Relaxed structures: P-3m1 Co2AlSi2(11-20) on Ia-3 La2O3(110)

6 cells of Co2AlSi2(11-20) on 2 of La2O3(110), with [1-102] along [001]; the film is strained by +1.0% and −2.7% in the plane and +0.6% along its normal. The learned potential PET-MAD placed the film on the substrate, for up to three pairs of terminations. DFT then relaxed up to 6 Å on each side of the interface, with the rest of the substrate held and the rest of the film rigid, and the same atoms of each slab alone.

The interface (36 Al, 72 Co, 80 La, 120 O and 72 Si atoms), relaxed in r2SCAN+rVV10:
380
Lattice="6.5441 9.2548 0 -13.0883 9.2548 0 0 0 44.8" pbc="T T F"
La 1.867 5.608 7.016
La -1.405 14.863 7.016
O -3.95 8.563 7.113
O 5.866 8.563 7.113
O -7.515 10.188 7.067
O 2.301 10.188 7.067
O -5.606 5.542 7.199
La -1.835 7.83 7.224
O -8.879 14.797 7.199
La -5.107 17.085 7.224
O -0.43 5.976 7.307
La -8.379 12.456 7.256
La 1.437 12.456 7.256
O -3.702 15.231 7.307
O 2.182 3.456 7.42
La -5.23 10.528 7.419
La 4.586 10.528 7.419
O -1.09 12.711 7.42
O -2.876 3.511 7.514
O -6.148 12.766 7.514
O -10.645 9.176 8.732
O -0.828 9.176 8.732
La -5.065 7.072 8.814
La 4.751 7.072 8.814
O -7.581 6.875 8.897
O 2.235 6.875 8.897
O -0.577 2.401 9.042
La -1.573 4.601 9.037
O -3.849 11.656 9.042
La -4.845 13.856 9.037
O -2.661 6.83 9.137
La -8.212 9.248 9.088
La 1.604 9.248 9.088
O -5.933 16.084 9.137
La -11.321 11.447 9.35
La -1.505 11.446 9.35
O -5.814 9.372 9.384
O 4.002 9.372 9.384
O -8.82 11.604 9.369
O 0.996 11.604 9.369
O -5.479 5.976 10.95
La -1.453 7.955 10.928
O -8.751 15.23 10.95
La -4.725 17.21 10.928
O -2.71 3.474 10.96
O -5.982 12.729 10.96
La -1.475 1.429 11.126
O -0.543 5.659 11.07
La -7.994 6.041 11.127
La 1.822 6.041 11.127
La -4.747 10.683 11.126
O -3.815 14.914 11.07
O 2.224 3.686 11.198
O -1.048 12.94 11.198
La -5.077 3.617 11.335
O -8.95 8.359 11.262
O 0.866 8.359 11.262
O -12.203 10.138 11.277
O -2.386 10.138 11.277
La -8.349 12.872 11.335
O -5.649 9.246 12.807
O 4.167 9.246 12.807
La -1.823 4.759 12.879
O -2.488 7.166 12.896
La -5.095 14.014 12.879
O -5.76 16.421 12.896
O -9.032 11.274 13.017
O 0.784 11.274 13.017
La 1.636 2.314 13.107
La -4.908 6.941 13.107
La 4.908 6.941 13.107
La -1.636 11.569 13.107
O -0.784 2.609 13.197
O -4.056 11.863 13.197
O -7.328 6.716 13.318
O 2.488 6.716 13.318
La -7.994 9.123 13.335
La 1.822 9.123 13.335
O -4.167 4.636 13.407
O -7.439 13.891 13.407
La -1.45 1.025 14.882
La -4.722 10.28 14.882
O 2.377 3.726 14.953
O -0.895 5.52 14.968
O -12.047 10.208 15.043
O -2.231 10.208 15.043
O -0.895 12.981 14.953
O -4.167 14.775 14.968
La -1.822 7.834 15.111
La -8.367 12.462 15.111
La 1.45 12.462 15.111
La -5.095 17.089 15.111
O -9.265 8.241 15.179
O 0.551 8.241 15.179
La -8.367 5.916 15.339
La 1.45 5.916 15.339
O -4.313 7.937 15.254
O 5.503 7.937 15.254
O -7.095 10.424 15.268
O 2.721 10.424 15.268
O -4.056 4.558 16.814
O -7.328 13.812 16.814
O -1.041 2.271 16.904
La 1.45 2.446 16.886
O -4.313 11.525 16.904
La -1.822 11.7 16.886
O -7.095 7.071 17.025
O 2.721 7.071 17.025
La -1.636 4.627 17.114
La -8.18 9.255 17.114
La 1.636 9.255 17.114
La -4.908 13.882 17.114
O -9.265 11.438 17.204
O 0.551 11.438 17.204
La -4.722 6.809 17.343
O -2.231 6.984 17.325
La -7.994 16.064 17.343
O -5.503 16.239 17.325
O 0.784 4.697 17.415
O -2.488 13.952 17.415
La -4.722 3.339 18.89
La -7.994 12.594 18.89
O -9.265 8.085 18.961
O 0.551 8.085 18.961
O -12.047 10.572 18.975
O -2.231 10.572 18.975
La -1.45 1.42 19.118
La -7.994 6.048 19.118
La 1.822 6.048 19.118
O -7.095 10.269 19.05
O 2.721 10.269 19.05
La -4.722 10.675 19.118
O -4.314 8.302 19.186
O 5.503 8.302 19.186
O -2.377 3.735 19.261
O -5.649 5.528 19.276
La -11.639 8.23 19.346
La -1.822 8.23 19.346
O -5.649 12.99 19.261
O -8.921 14.783 19.276
O 0.873 4.588 20.804
O -2.406 13.855 20.803
La -8.372 9.394 20.889
La 1.434 9.389 20.901
O 0.752 11.836 20.948
O -8.977 11.801 20.963
O -5.743 15.87 21.027
O -2.5 6.64 21.063
La -4.895 6.931 21.127
La 4.9 6.928 21.105
La -1.629 11.532 21.126
O -7.299 7.241 21.169
O 2.486 7.248 21.161
La -11.457 11.545 21.151
O -0.802 2.089 21.292
La -1.458 4.457 21.341
O -10.713 9.269 21.332
La -4.702 13.751 21.346
O -0.924 9.215 21.377
O -4.082 11.295 21.395
La 1.854 5.642 22.867
La -7.958 5.678 22.873
O 5.576 8.365 22.915
O -7.328 10.159 22.984
O 2.275 10.248 22.981
O -8.748 14.791 22.999
O -5.429 5.572 23.078
O -4.167 8.326 23.148
La -5.167 17.133 23.105
La -1.784 7.785 23.181
La -8.304 12.493 23.187
La 1.399 12.47 23.233
O -2.775 3.63 23.271
O -0.569 5.727 23.302
O -10.673 12.567 23.284
O -1.156 12.571 23.295
O -5.83 12.818 23.333
O -3.773 15.109 23.298
La -5.131 10.529 23.405
La 4.68 10.497 23.361
O -10.513 9.438 24.399
O -0.776 9.432 24.385
O -0.266 2.557 24.471
O -7.329 7.121 24.544
O 2.228 7.132 24.505
O -6.191 15.866 24.812
La -5.079 7.066 24.939
La 4.616 7.147 24.874
La -1.485 4.439 25.005
La -8.301 9.091 25.042
La 1.574 9.233 25.022
La -4.919 14.139 25.066
O 3.909 9.315 25.249
La -11.233 11.411 25.195
La -1.466 11.363 25.253
O -2.566 6.636 25.489
O -5.764 9.574 25.532
O -8.627 11.517 25.527
O 0.784 11.715 25.508
O -3.723 12.157 26.218
Al -2.039 6.762 27.205
Si -5.846 9.645 27.226
Al -8.205 11.471 27.273
Co 0.734 12.09 27.497
Al -6.017 5.154 27.79
Al -3.522 13.035 27.753
Si 0.68 5.283 27.949
Al 2.924 8.32 27.886
Al -12.59 9.825 27.861
Co -3.789 10.626 27.893
Co 0.543 2.929 27.953
Si -3.653 3.723 27.965
Co -1.515 4.521 27.991
Co 2.864 6.005 27.967
Si -8.238 6.807 28.018
Co -6.026 7.481 27.953
Si -10.214 8.36 27.985
Co -8.038 9.131 27.983
Co -1.591 9.065 28.024
Co 2.784 10.628 27.972
Si -10.414 12.995 28.048
Co -8.156 13.726 28.004
Co -3.811 15.304 27.988
Co -5.876 16.781 27.952
Si -1.656 2.201 28.056
Si -3.915 8.388 28.068
Si 0.57 9.718 28.061
Si -6.024 14.471 28.076
Si -8.003 16.01 28.095
Si -1.354 11.33 28.237
Co -4.913 4.42 29.817
Co -0.515 6.05 29.84
Si 1.645 6.741 29.838
Si -4.804 6.768 29.826
Co -2.65 7.473 29.787
Co -7.06 10.684 29.803
Si -4.897 11.339 29.795
Si -11.334 11.418 29.84
Al 1.649 11.392 29.811
Co -9.178 12.113 29.796
Co -2.656 12.18 29.841
Co -0.461 1.371 29.917
Al -0.447 3.713 29.907
Si -2.741 5.17 29.852
Co -7.012 5.971 29.887
Co 3.873 7.552 29.933
Al -6.978 8.333 29.882
Si -0.429 8.34 29.892
Co -11.42 9.101 29.899
Co 1.736 9.07 29.915
Si -9.272 9.81 29.856
Al -2.745 9.826 29.88
Si 3.944 9.896 29.864
Si -6.963 12.979 29.863
Co -4.786 13.671 29.853
Al -9.226 14.469 29.917
Si -2.618 14.556 29.877
Al -4.867 16.024 29.909
Si -7.078 17.547 29.884
Si -0.564 12.961 29.988
Si -1.641 2.099 31.83
Co 0.6 2.926 31.824
Si -3.7 3.709 31.807
Co -1.575 4.456 31.823
Al -5.909 5.233 31.827
Si 0.659 5.288 31.804
Co 2.797 5.987 31.831
Si -8.175 6.727 31.822
Al -1.588 6.766 31.812
Co -5.944 7.544 31.816
Si -3.818 8.254 31.812
Al 2.794 8.309 31.85
Si -10.234 8.357 31.821
Co -8.095 9.078 31.811
Co -1.605 9.075 31.817
Si 0.539 9.802 31.823
Al -12.47 9.86 31.84
Si -5.876 9.921 31.78
Co -3.734 10.618 31.819
Co 2.762 10.632 31.809
Al -8.112 11.388 31.794
Co 0.619 12.157 31.813
Si -10.352 12.879 31.811
Al -3.765 12.924 31.819
Co -8.129 13.697 31.825
Si -5.994 14.425 31.817
Co -3.769 15.249 31.831
Si -8.05 16.058 31.844
Co -5.923 16.786 31.834
Si -1.517 11.421 31.855
Co -0.47 1.364 33.767
Al -0.483 3.68 33.77
Co -4.864 4.453 33.766
Si -2.726 5.174 33.79
Co -7.015 5.992 33.767
Co -0.501 5.996 33.766
Si 1.637 6.716 33.79
Si -4.789 6.812 33.788
Co -2.652 7.534 33.767
Co 3.862 7.538 33.766
Al -7.027 8.307 33.77
Si -0.426 8.355 33.788
Co -11.408 9.081 33.766
Co 1.711 9.076 33.767
Si -9.27 9.801 33.79
Al -2.664 9.85 33.77
Si 3.937 9.897 33.788
Co -7.045 10.623 33.766
Si -4.908 11.344 33.79
Si -11.333 11.44 33.788
Al 1.699 11.392 33.77
Co -9.196 12.162 33.767
Co -2.682 12.165 33.766
Si -0.545 12.886 33.79
Si -6.97 12.982 33.788
Co -4.833 13.704 33.767
Al -9.208 14.477 33.77
Si -2.607 14.525 33.788
Al -4.846 16.02 33.77
Si -7.089 17.514 33.79
Co 0.588 2.929 35.707
Co -1.556 4.431 35.707
Al -5.935 5.223 35.701
Co 2.807 5.973 35.707
Al -1.572 6.765 35.701
Co -5.956 7.556 35.707
Al 2.79 8.307 35.701
Co -8.1 9.058 35.707
Co -1.593 9.098 35.707
Al -12.479 9.85 35.701
Co -3.737 10.601 35.707
Co 2.769 10.641 35.707
Al -8.117 11.392 35.701
Co 0.625 12.143 35.707
Al -3.754 12.935 35.701
Co -8.137 13.726 35.707
Co -3.775 15.268 35.707
Co -5.919 16.771 35.707
Si -1.624 2.106 35.769
Si -3.705 3.71 35.768
Si 0.657 5.252 35.768
Si -8.168 6.733 35.769
Si -10.25 8.337 35.768
Si -3.805 8.276 35.769
Si 0.557 9.818 35.769
Si -5.887 9.88 35.768
Si -1.524 11.422 35.768
Si -10.35 12.903 35.769
Si -5.987 14.445 35.769
Si -8.068 16.05 35.768
Co -0.423 1.365 37.62
Co -4.906 4.456 37.621
Si -2.761 5.223 37.608
Co -6.967 5.993 37.62
Co -0.543 5.998 37.621
Si -4.747 6.768 37.61
Si 1.602 6.766 37.608
Co -2.604 7.535 37.62
Co 3.819 7.541 37.621
Si -0.384 8.31 37.61
Co -11.45 9.083 37.621
Co 1.759 9.078 37.62
Si -9.305 9.851 37.608
Si 3.979 9.853 37.61
Co -7.088 10.626 37.621
Si -11.291 11.395 37.61
Si -4.942 11.393 37.608
Co -9.148 12.163 37.62
Co -2.725 12.168 37.621
Si -6.928 12.938 37.61
Si -0.579 12.936 37.608
Co -4.785 13.705 37.62
Si -2.566 14.48 37.61
Si -7.123 17.563 37.608
Al -0.485 3.679 37.838
Al -7.029 8.306 37.838
Al -2.667 9.849 37.838
Al 1.696 11.391 37.838
Al -9.211 14.476 37.838
Al -4.848 16.019 37.838

The strained slab of P-3m1 Co2AlSi2(11-20) alone (36 Al, 72 Co and 72 Si atoms), relaxed in r2SCAN+rVV10:
180
Lattice="6.5441 9.2548 0 -13.0883 9.2548 0 0 0 24" pbc="T T F"
Al -5.962 5.2 6.967
Al -1.599 6.743 6.967
Al 2.764 8.285 6.967
Al -12.506 9.828 6.967
Al -8.143 11.37 6.967
Al -3.78 12.913 6.967
Si -1.693 2.104 7.18
Co 0.52 2.894 7.168
Si -3.687 3.669 7.179
Co -1.538 4.421 7.168
Si 0.676 5.211 7.179
Co 2.825 5.964 7.168
Si -8.238 6.732 7.18
Co -6.024 7.522 7.168
Si -10.231 8.296 7.179
Si -3.875 8.274 7.179
Co -8.082 9.049 7.168
Co -1.661 9.064 7.168
Si -5.869 9.839 7.179
Si 0.488 9.817 7.179
Co -3.719 10.591 7.168
Co 2.702 10.607 7.168
Si -1.506 11.381 7.179
Co 0.643 12.133 7.168
Si -10.419 12.902 7.179
Co -8.205 13.691 7.168
Si -6.056 14.444 7.179
Co -3.842 15.234 7.168
Si -8.05 16.008 7.179
Co -5.901 16.761 7.168
Si -2.743 5.167 9.03
Si 1.62 6.709 9.03
Si -4.819 6.775 9.031
Si -0.456 8.318 9.031
Si -9.287 9.794 9.031
Si 3.906 9.86 9.031
Si -4.924 11.336 9.03
Si -11.363 11.402 9.031
Si -7.001 12.945 9.031
Si -0.562 12.879 9.031
Si -2.638 14.487 9.031
Si -7.106 17.506 9.03
Co -0.488 1.318 9.09
Al -0.509 3.657 9.092
Co -4.893 4.454 9.09
Co -7.032 5.946 9.09
Co -0.53 5.996 9.09
Co -2.669 7.488 9.09
Co 3.833 7.539 9.09
Al -7.053 8.285 9.092
Co 1.693 9.03 9.09
Co -11.437 9.081 9.09
Al -2.691 9.827 9.092
Co -7.074 10.624 9.09
Al 1.672 11.369 9.092
Co -9.214 12.116 9.09
Co -2.712 12.166 9.09
Co -4.851 13.658 9.09
Al -9.235 14.454 9.092
Al -4.872 15.997 9.092
Si -1.666 2.068 11.017
Co 0.565 2.888 11.027
Si -3.715 3.704 11.017
Co -1.583 4.426 11.028
Al -5.963 5.199 11.03
Si 0.648 5.246 11.017
Co 2.78 5.968 11.028
Si -8.21 6.695 11.017
Al -1.601 6.742 11.03
Co -5.979 7.515 11.027
Si -3.847 8.238 11.017
Si -10.259 8.331 11.017
Al 2.762 8.284 11.03
Co -8.127 9.053 11.028
Co -1.617 9.058 11.027
Al -12.508 9.827 11.03
Si 0.516 9.78 11.017
Si -5.896 9.874 11.017
Co -3.764 10.595 11.028
Co 2.746 10.6 11.027
Al -8.145 11.369 11.03
Si -1.534 11.416 11.017
Co 0.598 12.138 11.028
Si -10.391 12.865 11.017
Al -3.782 12.912 11.03
Co -8.161 13.685 11.027
Si -6.029 14.408 11.017
Co -3.798 15.227 11.027
Si -8.078 16.044 11.017
Co -5.946 16.765 11.028
Co -0.494 1.341 12.97
Al -0.507 3.657 12.973
Co -4.888 4.43 12.968
Si -2.75 5.151 12.992
Co -7.039 5.968 12.97
Co -0.525 5.973 12.968
Si 1.613 6.693 12.992
Si -4.813 6.789 12.99
Co -2.676 7.511 12.97
Co 3.838 7.515 12.968
Al -7.051 8.284 12.973
Si -0.45 8.332 12.99
Co -11.432 9.057 12.968
Co 1.687 9.053 12.97
Si -9.294 9.778 12.992
Al -2.688 9.827 12.973
Si 3.913 9.874 12.99
Co -7.069 10.6 12.968
Si -4.931 11.321 12.992
Si -11.357 11.416 12.99
Al 1.675 11.369 12.973
Co -9.22 12.138 12.97
Co -2.706 12.142 12.968
Si -0.569 12.863 12.992
Si -6.994 12.959 12.99
Co -4.857 13.681 12.97
Al -9.232 14.454 12.973
Si -2.631 14.502 12.99
Al -4.87 15.997 12.973
Si -7.113 17.491 12.992
Co 0.564 2.905 14.909
Co -1.58 4.408 14.909
Al -5.959 5.199 14.903
Co 2.783 5.95 14.909
Al -1.597 6.742 14.903
Co -5.98 7.533 14.909
Al 2.766 8.284 14.903
Co -8.124 9.035 14.909
Co -1.617 9.075 14.909
Al -12.503 9.827 14.903
Co -3.761 10.578 14.909
Co 2.745 10.618 14.909
Al -8.141 11.369 14.903
Co 0.601 12.12 14.909
Al -3.778 12.912 14.903
Co -8.161 13.703 14.909
Co -3.799 15.245 14.909
Co -5.943 16.747 14.909
Si -1.648 2.083 14.971
Si -3.729 3.687 14.97
Si 0.633 5.229 14.97
Si -8.192 6.71 14.971
Si -10.274 8.314 14.97
Si -3.829 8.252 14.971
Si 0.533 9.795 14.971
Si -5.911 9.857 14.97
Si -1.548 11.399 14.97
Si -10.374 12.88 14.971
Si -6.011 14.422 14.971
Si -8.092 16.027 14.97
Co -0.446 1.342 16.822
Co -4.93 4.433 16.823
Si -2.785 5.2 16.81
Co -6.991 5.97 16.822
Co -0.567 5.975 16.823
Si -4.771 6.745 16.812
Si 1.578 6.743 16.81
Co -2.628 7.512 16.822
Co 3.795 7.518 16.823
Si -0.408 8.287 16.812
Co -11.474 9.06 16.823
Co 1.735 9.055 16.822
Si -9.329 9.828 16.81
Si 3.955 9.829 16.812
Co -7.112 10.602 16.823
Si -11.315 11.372 16.812
Si -4.966 11.37 16.81
Co -9.172 12.139 16.822
Co -2.749 12.145 16.823
Si -6.952 12.915 16.812
Si -0.603 12.912 16.81
Co -4.809 13.682 16.822
Si -2.59 14.457 16.812
Si -7.147 17.54 16.81
Al -0.509 3.656 17.04
Al -7.053 8.283 17.04
Al -2.691 9.826 17.04
Al 1.672 11.368 17.04
Al -9.235 14.453 17.04
Al -4.872 15.996 17.04

The interface (36 Al, 72 Co, 80 La, 120 O and 72 Si atoms), relaxed in r2SCAN+rVV10:
380
Lattice="6.5441 9.2548 0 -13.0883 9.2548 0 0 0 44.8" pbc="T T F"
O 0.89 4.561 6.936
O -2.382 13.815 6.936
La -8.377 9.527 6.992
La 1.439 9.527 6.992
O -8.988 11.761 7.004
O 0.828 11.761 7.004
O -2.701 6.402 7.136
O -5.974 15.656 7.136
La 1.665 2.4 7.224
La -4.869 6.988 7.197
O -7.165 7.501 7.216
O 2.652 7.501 7.216
La -1.607 11.655 7.224
La -8.14 16.243 7.197
La -1.365 4.477 7.383
La -4.638 13.732 7.383
O -0.659 2.122 7.473
O -10.521 9.3 7.548
O -0.705 9.3 7.548
O -3.931 11.377 7.473
La -8 5.77 8.713
La 1.816 5.771 8.713
O -5.491 5.663 8.92
O -4.188 8.332 8.879
O 5.628 8.331 8.879
O -8.764 14.918 8.92
La -1.796 7.83 9.003
O -7.461 10.192 8.966
O 2.355 10.192 8.966
La -5.069 17.084 9.003
La -8.335 12.527 9.1
La 1.481 12.527 9.1
O 2.262 3.368 9.244
O -2.686 3.611 9.195
O -0.551 5.779 9.196
O -1.01 12.623 9.244
O -5.958 12.866 9.195
O -3.823 15.034 9.196
La -1.785 1.32 9.31
La -5.057 10.575 9.31
O -10.604 9.168 10.794
O -0.788 9.168 10.794
O -7.58 6.903 10.859
O 2.236 6.903 10.859
La -5.093 7.082 10.892
La 4.723 7.082 10.892
O -0.532 2.456 11.017
O -3.804 11.711 11.017
La -1.616 4.638 11.097
O -2.722 6.813 11.147
La -8.191 9.261 11.097
La 1.626 9.261 11.097
La -4.888 13.893 11.097
O -5.994 16.067 11.147
La -11.262 11.44 11.307
La -1.446 11.44 11.307
O -8.776 11.613 11.307
O 1.04 11.613 11.307
O -5.745 9.308 11.39
O 4.071 9.308 11.39
La -11.266 7.966 12.848
La -1.45 7.966 12.848
O -2.721 3.458 12.919
O -5.503 5.945 12.934
O -5.993 12.713 12.919
O -8.775 15.2 12.934
O -0.551 5.642 13.009
O -3.823 14.896 13.009
La -1.45 1.42 13.077
O 2.231 3.675 13.145
La -7.994 6.048 13.077
La 1.822 6.048 13.077
La -4.722 10.675 13.077
O -1.041 12.929 13.145
O -8.921 8.362 13.22
O 0.895 8.362 13.22
O -12.193 10.156 13.234
O -2.377 10.156 13.234
La -5.095 3.602 13.305
La -8.367 12.857 13.305
O -5.649 9.246 14.78
O 4.167 9.246 14.78
La -1.823 4.759 14.852
O -2.488 7.166 14.87
La -5.095 14.014 14.852
O -5.76 16.421 14.87
O -9.032 11.274 14.991
O 0.784 11.274 14.991
La 1.636 2.314 15.08
La -4.908 6.941 15.08
La 4.908 6.941 15.08
La -1.636 11.569 15.08
O -0.784 2.609 15.17
O -4.056 11.863 15.17
O -7.328 6.716 15.291
O 2.488 6.716 15.291
La -7.994 9.123 15.309
La 1.822 9.123 15.309
O -4.167 4.636 15.381
O -7.439 13.891 15.381
La -1.45 1.025 16.856
O 2.377 3.726 16.927
O -0.895 5.52 16.942
La -4.722 10.28 16.856
O -0.895 12.981 16.927
O -4.167 14.775 16.942
O -12.047 10.208 17.016
O -2.231 10.208 17.016
La -1.822 7.834 17.084
La -8.367 12.462 17.084
La 1.45 12.462 17.084
La -5.095 17.089 17.084
O -4.313 7.937 17.227
O 5.503 7.937 17.227
O -9.265 8.241 17.152
O 0.551 8.241 17.152
O -7.095 10.424 17.242
O 2.721 10.424 17.242
La -8.367 5.916 17.313
La 1.45 5.916 17.313
O -4.056 4.558 18.788
O -7.328 13.812 18.788
O -1.041 2.271 18.877
La 1.45 2.446 18.86
O -4.313 11.525 18.877
La -1.822 11.7 18.86
O -7.095 7.071 18.998
O 2.721 7.071 18.998
La -1.636 4.627 19.088
La -8.18 9.255 19.088
La 1.636 9.255 19.088
La -4.908 13.882 19.088
O -9.265 11.438 19.177
O 0.551 11.438 19.177
La -4.722 6.809 19.316
O -2.231 6.984 19.299
La -7.994 16.064 19.316
O -5.503 16.239 19.299
O 0.784 4.697 19.388
O -2.488 13.952 19.388
La -4.731 3.347 20.873
O -9.289 8.071 20.914
O 0.525 8.052 20.912
La -8.002 12.609 20.873
O -7.1 10.27 21.006
O 2.722 10.277 21.011
O -12.037 10.609 20.994
O -2.21 10.583 20.972
La -1.453 1.421 21.084
La -7.968 6.046 21.078
La 1.816 6.026 21.098
O -4.284 8.3 21.131
O 5.493 8.339 21.097
La -4.745 10.681 21.078
O -5.63 5.535 21.209
O -5.649 13.013 21.213
O -8.965 14.795 21.2
O -2.352 3.786 21.256
La -11.659 8.248 21.28
La -1.844 8.243 21.296
O -2.232 13.88 22.845
La -8.373 9.362 22.852
La 1.439 9.357 22.852
O -9.107 11.762 22.852
O 0.715 11.773 22.856
O 0.957 4.619 23.005
O -5.837 15.958 22.961
O -2.371 6.686 23.111
La -4.922 6.92 23.141
La 4.853 6.975 23.103
O -7.295 7.267 23.14
La -1.657 11.6 23.1
O 2.418 7.2 23.21
O -4.018 11.446 23.225
La -11.459 11.514 23.191
O -0.769 2.134 23.288
La -1.471 4.484 23.31
La -4.695 13.853 23.312
O -10.753 9.25 23.448
O -0.913 9.29 23.461
O -5.669 5.3 24.625
O -4.023 8.593 24.594
O -8.885 14.576 24.615
O 5.654 8.509 24.725
O -7.196 10.238 24.657
O 2.502 10.204 24.688
O -2.833 3.556 24.82
La -8 5.763 24.842
O -3.717 15.431 24.837
La 1.973 5.582 24.881
O -5.983 12.836 24.91
La -1.902 7.984 24.998
La -8.258 12.405 25.006
La 1.477 12.407 25.018
La -5.201 17.103 24.969
La -5.07 10.621 25.105
La 4.624 10.545 25.158
O -10.797 12.335 25.513
O -1.395 12.583 25.527
O -0.231 6.307 25.846
Al -1.828 12.57 27.225
Co -10.891 11.935 27.346
Al -0.071 6.398 27.589
Al 4.498 7.942 27.81
Al -4.187 4.898 27.895
Al -10.679 9.592 27.866
Si 0.029 1.761 28.043
Si 2.216 9.482 28.031
Al -6.557 10.982 27.985
Co -6.469 13.323 27.999
Si -4.292 14.084 28.038
Co -8.565 14.865 28.003
Co -4.166 16.444 28.002
Si -1.981 3.3 28.129
Co 0.146 4.07 28.055
Si 2.366 4.959 28.096
Si -6.499 6.379 28.085
Co -4.296 7.205 28.053
Si -8.49 7.923 28.07
Co -6.36 8.687 28.063
Co 0.055 8.75 28.105
Si -4.168 9.528 28.122
Co -2.03 10.302 28.093
Co 4.408 10.262 28.087
Si 0.228 11.015 28.088
Co 2.36 11.812 28.061
Co -2.089 14.846 28.084
Si -6.319 15.639 28.058
Si -2.192 8.014 28.204
Si -8.743 12.545 28.151
Al 1.258 3.322 29.893
Si -1.026 4.818 29.928
Co 1.175 5.666 29.876
Si -3.094 6.428 29.947
Si 3.347 6.392 29.92
Co -0.93 7.143 29.91
Si 1.276 7.999 29.914
Si -7.558 9.418 29.945
Si 5.646 9.531 29.919
Co -11.81 10.29 29.883
Co -1.006 11.867 29.885
Si -5.282 12.601 29.893
Si 1.154 12.56 29.926
Co -3.121 13.3 29.915
Al -7.498 14.129 29.939
Si -0.904 14.166 29.942
Co -7.521 16.462 29.936
Si -5.378 17.185 29.875
Co -3.175 4.11 29.99
Co -5.3 5.62 29.982
Al -5.323 7.949 29.988
Co -9.718 8.744 29.956
Co 3.427 8.691 29.976
Al -0.962 9.513 30.009
Co -5.379 10.285 30.008
Si -3.223 11.001 29.952
Al 3.368 11.024 29.999
Co -7.538 11.796 29.986
Al -3.177 15.65 29.967
Si -9.601 11.007 30.086
Si 0.062 1.756 31.886
Si -1.992 3.376 31.901
Co 0.153 4.096 31.881
Al -4.248 4.861 31.92
Si 2.358 4.923 31.877
Si -6.486 6.358 31.904
Al 0.125 6.408 31.888
Co -4.242 7.182 31.91
Si -2.114 7.902 31.899
Si -8.546 7.987 31.904
Al 4.498 7.953 31.906
Co -6.412 8.712 31.915
Co 0.106 8.722 31.908
Si 2.243 9.437 31.898
Al -10.822 9.48 31.904
Si -4.178 9.541 31.909
Co -2.045 10.264 31.915
Co 4.487 10.269 31.905
Al -6.434 11.036 31.923
Si 0.174 11.092 31.889
Co -10.81 11.813 31.881
Co 2.307 11.799 31.911
Si -8.674 12.557 31.944
Al -2.056 12.578 31.894
Co -6.442 13.35 31.886
Si -4.3 14.059 31.879
Co -8.593 14.896 31.888
Co -2.08 14.89 31.902
Si -6.357 15.707 31.888
Co -4.23 16.428 31.893
Al 1.214 3.323 33.849
Co -3.167 4.096 33.845
Co -5.317 5.635 33.846
Co 1.196 5.639 33.845
Co -0.955 7.177 33.846
Al -5.33 7.95 33.849
Co -9.711 8.723 33.845
Co 3.408 8.72 33.846
Al -0.967 9.493 33.849
Co -11.862 10.262 33.846
Co -5.348 10.266 33.845
Al 3.396 11.035 33.849
Co -7.499 11.804 33.846
Co -0.985 11.809 33.845
Co -3.136 13.347 33.846
Al -7.511 14.12 33.849
Al -3.148 15.663 33.849
Co -7.529 16.436 33.845
Si -1.029 4.817 33.869
Si 3.334 6.359 33.869
Si -3.092 6.455 33.867
Si 1.271 7.998 33.867
Si -7.573 9.444 33.869
Si 5.634 9.54 33.867
Si -3.21 10.987 33.869
Si -9.636 11.082 33.867
Si 1.152 12.529 33.869
Si -5.273 12.625 33.867
Si -0.91 14.168 33.867
Si -5.392 17.157 33.869
Si 0.073 1.749 35.848
Si -2.008 3.353 35.847
Co 0.141 4.074 35.786
Al -4.238 4.865 35.78
Si 2.354 4.895 35.847
Si -6.471 6.376 35.848
Al 0.125 6.408 35.78
Co -4.259 7.199 35.786
Si -2.108 7.919 35.848
Si -8.553 7.98 35.847
Al 4.487 7.95 35.78
Co -6.403 8.701 35.786
Co 0.104 8.741 35.786
Al -10.782 9.493 35.78
Si -4.19 9.523 35.847
Si 2.254 9.461 35.848
Co -2.04 10.244 35.786
Co 4.467 10.284 35.786
Al -6.42 11.035 35.78
Si 0.173 11.065 35.847
Co -10.803 11.826 35.786
Co 2.322 11.786 35.786
Si -8.652 12.546 35.848
Al -2.057 12.578 35.78
Co -6.44 13.369 35.786
Si -4.29 14.088 35.848
Co -8.584 14.871 35.786
Co -2.077 14.911 35.786
Si -6.371 15.693 35.847
Co -4.222 16.413 35.786
Co -3.209 4.099 37.7
Si -1.064 4.866 37.687
Co -5.27 5.636 37.699
Co 1.154 5.641 37.7
Si -3.05 6.411 37.689
Si 3.299 6.409 37.687
Co -0.907 7.178 37.699
Si 1.313 7.953 37.689
Co -9.753 8.726 37.7
Co 3.456 8.721 37.699
Si -7.608 9.494 37.687
Si 5.676 9.495 37.689
Co -11.814 10.263 37.699
Co -5.391 10.269 37.7
Si -9.594 11.038 37.689
Si -3.245 11.036 37.687
Co -7.451 11.806 37.699
Co -1.028 11.811 37.7
Si -5.231 12.58 37.689
Si 1.118 12.579 37.687
Co -3.088 13.348 37.699
Si -0.869 14.123 37.689
Co -7.572 16.438 37.7
Si -5.426 17.206 37.687
Al 1.212 3.322 37.917
Al -5.332 7.949 37.917
Al -0.969 9.492 37.917
Al 3.393 11.034 37.917
Al -7.514 14.119 37.917
Al -3.151 15.662 37.917
